Relaxed structures: Fm-3m BaSe(100) on Pnma TlF3(010)

4 cells of BaSe(100) on 3 of TlF3(010), with [011] along [001]; the film is strained by +0.4% and −4.0% in the plane and +0.8% along its normal. The learned potential PET-MAD placed the film on the substrate, for up to three pairs of terminations. DFT then relaxed up to 6 Å on each side of the interface, with the rest of the substrate held and the rest of the film rigid, and the same atoms of each slab alone.

The interface (24 Ba, 108 F, 24 Se and 36 Tl atoms), relaxed in r2SCAN+rVV10:
192
Lattice="4.6944 0 0 0 17.9364 0 0 0 53.76" pbc="T T F"
F 3.861 0.972 7.216
F 3.186 3.962 7.213
F 3.861 6.951 7.216
F 3.186 9.941 7.213
F 3.861 12.93 7.216
F 3.186 15.92 7.213
F 1.648 0.248 8.329
F 0.702 3.237 8.334
F 1.648 6.227 8.329
F 0.702 9.216 8.334
F 1.648 12.206 8.329
F 0.702 15.195 8.334
Tl 2.62 2.244 8.48
Tl 4.426 5.233 8.482
Tl 2.62 8.223 8.48
Tl 4.426 11.211 8.482
Tl 2.62 14.202 8.48
Tl 4.426 17.19 8.482
F 3.937 0.983 9.816
F 3.105 3.977 9.815
F 3.937 6.962 9.816
F 3.105 9.955 9.815
F 3.937 12.941 9.816
F 3.105 15.934 9.815
F 1.609 2.034 10.68
F 0.74 5.021 10.681
F 1.609 8.013 10.68
F 0.74 11 10.681
F 1.609 13.992 10.68
F 0.74 16.979 10.681
Tl 0.202 0.774 11.98
F 4.123 2.785 11.995
Tl 2.146 3.764 11.98
F 2.919 5.774 11.996
Tl 0.202 6.753 11.98
F 4.123 8.764 11.995
Tl 2.146 9.743 11.98
F 2.919 11.753 11.996
Tl 0.202 12.732 11.98
F 4.123 14.743 11.995
Tl 2.146 15.722 11.98
F 2.919 17.732 11.996
F 1.638 2.001 13.255
F 0.709 4.99 13.255
F 1.638 7.98 13.255
F 0.709 10.969 13.255
F 1.638 13.959 13.255
F 0.709 16.948 13.255
F 3.986 0.988 14.174
F 3.056 3.978 14.174
F 3.986 6.967 14.174
F 3.056 9.957 14.174
F 3.986 12.946 14.174
F 3.056 15.935 14.174
F 1.782 0.183 15.454
Tl 2.546 2.21 15.454
F 0.565 3.172 15.454
Tl 4.495 5.199 15.454
F 1.782 6.162 15.454
Tl 2.546 8.188 15.454
F 0.565 9.151 15.454
Tl 4.495 11.178 15.454
F 1.782 12.14 15.454
Tl 2.546 14.167 15.454
F 0.565 15.13 15.454
Tl 4.495 17.157 15.454
F 3.986 0.988 16.734
F 3.056 3.978 16.734
F 3.986 6.967 16.734
F 3.056 9.957 16.734
F 3.986 12.946 16.734
F 3.056 15.935 16.734
F 1.638 2.001 17.652
F 0.709 4.99 17.652
F 1.638 7.98 17.652
F 0.709 10.969 17.652
F 1.638 13.959 17.652
F 0.709 16.948 17.652
Tl 0.199 0.78 18.932
F 4.129 2.807 18.932
Tl 2.148 3.769 18.932
F 2.912 5.796 18.932
Tl 0.199 6.758 18.932
F 4.129 8.785 18.932
Tl 2.148 9.748 18.932
F 2.912 11.775 18.932
Tl 0.199 12.737 18.932
F 4.129 14.764 18.932
Tl 2.148 15.727 18.932
F 2.912 17.753 18.932
F 1.638 2.001 20.212
F 0.709 4.99 20.212
F 1.638 7.98 20.212
F 0.709 10.969 20.212
F 1.638 13.959 20.212
F 0.709 16.948 20.212
F 3.986 0.988 21.131
F 3.056 3.978 21.131
F 3.986 6.967 21.131
F 3.056 9.957 21.131
F 3.986 12.946 21.131
F 3.056 15.935 21.131
Tl 2.555 2.193 22.393
Tl 4.495 5.167 22.37
Tl 2.551 8.172 22.367
Tl 4.487 11.16 22.393
Tl 2.548 14.134 22.372
Tl 4.493 17.14 22.369
F 1.774 0.162 22.466
F 0.579 3.139 22.455
F 1.766 6.141 22.461
F 0.576 9.13 22.469
F 1.771 12.105 22.454
F 0.586 15.112 22.466
F 3.962 0.946 23.744
F 3.958 6.897 23.732
F 3.079 9.916 23.742
F 3.083 15.868 23.733
F 3.099 3.93 23.758
F 3.946 12.897 23.759
F 1.657 7.928 24.622
F 0.691 16.896 24.623
F 1.628 1.974 24.666
F 0.726 4.912 24.656
F 0.716 10.944 24.668
F 1.621 13.881 24.655
Tl 0.232 6.746 25.806
Tl 2.117 15.713 25.806
Tl 0.244 0.748 25.868
Tl 2.142 3.769 25.909
Tl 2.104 9.718 25.865
Tl 0.207 12.739 25.913
F 4.011 8.75 26.123
F 3.032 17.719 26.124
F 4.018 2.75 26.24
F 3.039 5.778 26.216
F 3.025 11.718 26.239
F 4.008 14.751 26.214
F 1.531 2.013 27.269
F 0.852 5.089 27.29
F 1.466 7.962 27.271
F 0.818 10.979 27.27
F 1.501 14.058 27.291
F 0.89 16.93 27.275
Ba 1.237 6.501 29.532
Ba 1.143 15.47 29.535
Ba 1.156 2.012 29.799
Ba 1.226 10.981 29.794
Se 3.507 4.251 29.974
Se 3.576 8.737 29.979
Se 3.568 13.22 29.972
Se 3.499 17.707 29.981
Se 1.188 2.012 33.224
Ba 3.538 4.268 33.181
Se 1.196 6.495 33.194
Ba 3.545 8.723 33.181
Se 1.197 10.98 33.222
Ba 3.54 13.235 33.179
Se 1.188 15.463 33.194
Ba 3.533 17.691 33.182
Ba 1.192 2.01 36.52
Se 3.539 4.252 36.52
Ba 1.192 6.494 36.52
Se 3.539 8.736 36.52
Ba 1.192 10.978 36.52
Se 3.539 13.221 36.52
Ba 1.192 15.463 36.52
Se 3.539 17.705 36.52
Se 1.192 2.01 39.852
Ba 3.539 4.252 39.852
Se 1.192 6.494 39.852
Ba 3.539 8.736 39.852
Se 1.192 10.978 39.852
Ba 3.539 13.221 39.852
Se 1.192 15.463 39.852
Ba 3.539 17.705 39.852
Ba 1.195 2.016 43.188
Se 3.542 4.26 43.184
Ba 1.195 6.5 43.188
Se 3.542 8.744 43.184
Ba 1.195 10.984 43.188
Se 3.542 13.228 43.184
Ba 1.195 15.468 43.188
Se 3.542 17.712 43.184
Ba 3.542 4.259 46.442
Ba 3.542 8.743 46.442
Ba 3.542 13.227 46.442
Ba 3.542 17.711 46.442
Se 1.195 2.018 46.462
Se 1.195 6.502 46.462
Se 1.195 10.986 46.462
Se 1.195 15.47 46.462

The strained slab of Fm-3m BaSe(100) alone (24 Ba and 24 Se atoms), relaxed in r2SCAN+rVV10:
48
Lattice="4.6944 0 0 0 17.9364 0 0 0 30.24" pbc="T T F"
Se 3.543 4.255 6.843
Se 3.546 8.739 6.845
Se 3.545 13.223 6.844
Se 3.545 17.706 6.843
Ba 1.196 2.012 6.861
Ba 1.197 6.496 6.866
Ba 1.2 10.979 6.863
Ba 1.197 15.464 6.864
Se 1.196 2.01 10.123
Ba 3.543 4.25 10.118
Se 1.195 6.494 10.123
Ba 3.542 8.734 10.12
Se 1.194 10.978 10.124
Ba 3.541 13.22 10.118
Se 1.195 15.463 10.124
Ba 3.544 17.703 10.119
Ba 1.194 2.005 13.456
Se 3.541 4.247 13.456
Ba 1.194 6.489 13.456
Se 3.541 8.731 13.456
Ba 1.194 10.973 13.456
Se 3.541 13.215 13.456
Ba 1.194 15.457 13.456
Se 3.541 17.699 13.456
Se 1.194 2.005 16.787
Ba 3.541 4.247 16.787
Se 1.194 6.489 16.787
Ba 3.541 8.731 16.787
Se 1.194 10.973 16.787
Ba 3.541 13.215 16.787
Se 1.194 15.457 16.787
Ba 3.541 17.699 16.787
Ba 1.196 2.011 20.123
Se 3.544 4.255 20.119
Ba 1.196 6.495 20.123
Se 3.544 8.739 20.119
Ba 1.196 10.979 20.123
Se 3.544 13.223 20.119
Ba 1.196 15.463 20.123
Se 3.544 17.707 20.119
Se 1.197 2.012 23.397
Ba 3.543 4.253 23.378
Se 1.197 6.497 23.397
Ba 3.543 8.738 23.378
Se 1.197 10.981 23.397
Ba 3.543 13.222 23.378
Se 1.197 15.465 23.397
Ba 3.543 17.706 23.378
